Relaxed point defects in HfZnP2 (P3m1)

Each is one defect in a periodic cell, named by the atoms that it adds and removes. Nearby atoms may have rearranged, and its site needn't be the most stable one. Unless it was free, the lattice is the bulk crystal's, which may come from another functional.

One Zn vacancy (Hf12P24Zn11), relaxed in r2SCAN:
47
Lattice="7.5461 0 -6.3065 -3.7731 6.5351 -6.3065 3.7731 6.5351 6.3065" pbc="T T T"
Hf 3.776 6.598 -12.423
Zn 1.924 5.5 -8.784
Zn 5.642 5.511 -8.782
P 3.791 4.34 -7.773
P 1.919 7.638 -7.748
P 5.631 7.645 -7.748
Hf 1.904 3.264 -6.178
Hf 7.52 6.545 -6.189
Hf 0.021 6.553 -6.189
Hf 3.781 6.555 -6.215
Hf 1.899 9.786 -6.215
Hf 5.639 9.8 -6.215
Hf 5.712 3.234 -6.116
P 3.763 2.173 -4.779
P -1.877 5.44 -4.779
P 1.896 5.445 -4.793
P 5.656 5.46 -4.78
P 0.014 8.71 -4.78
P 3.773 8.713 -4.784
P 7.542 8.723 -4.793
P 5.649 11.971 -4.78
P 7.546 2.178 -4.735
Zn 0 2.178 -2.488
Zn 3.838 2.161 -2.475
Zn 1.88 5.45 -2.492
Zn 5.688 5.387 -2.477
Zn 9.386 5.398 -2.475
Zn -0.065 8.719 -2.477
Zn 3.773 8.713 -2.489
Zn 7.546 8.706 -2.492
Zn 1.893 11.985 -2.492
P 1.895 1.096 -1.478
P 3.749 4.349 -1.466
P -0.01 4.361 -1.478
P 1.876 7.633 -1.478
P 5.657 7.611 -1.478
P 9.434 7.613 -1.478
P 0.006 10.916 -1.466
P 3.786 10.896 -1.478
P 7.542 4.322 -1.441
Hf 3.761 6.522 0.129
Hf 7.551 6.508 0.118
Hf 1.881 9.82 0.129
Hf 1.831 3.239 0.19
P 5.654 5.438 1.513
P 1.887 5.457 1.527
P 3.773 8.713 1.511
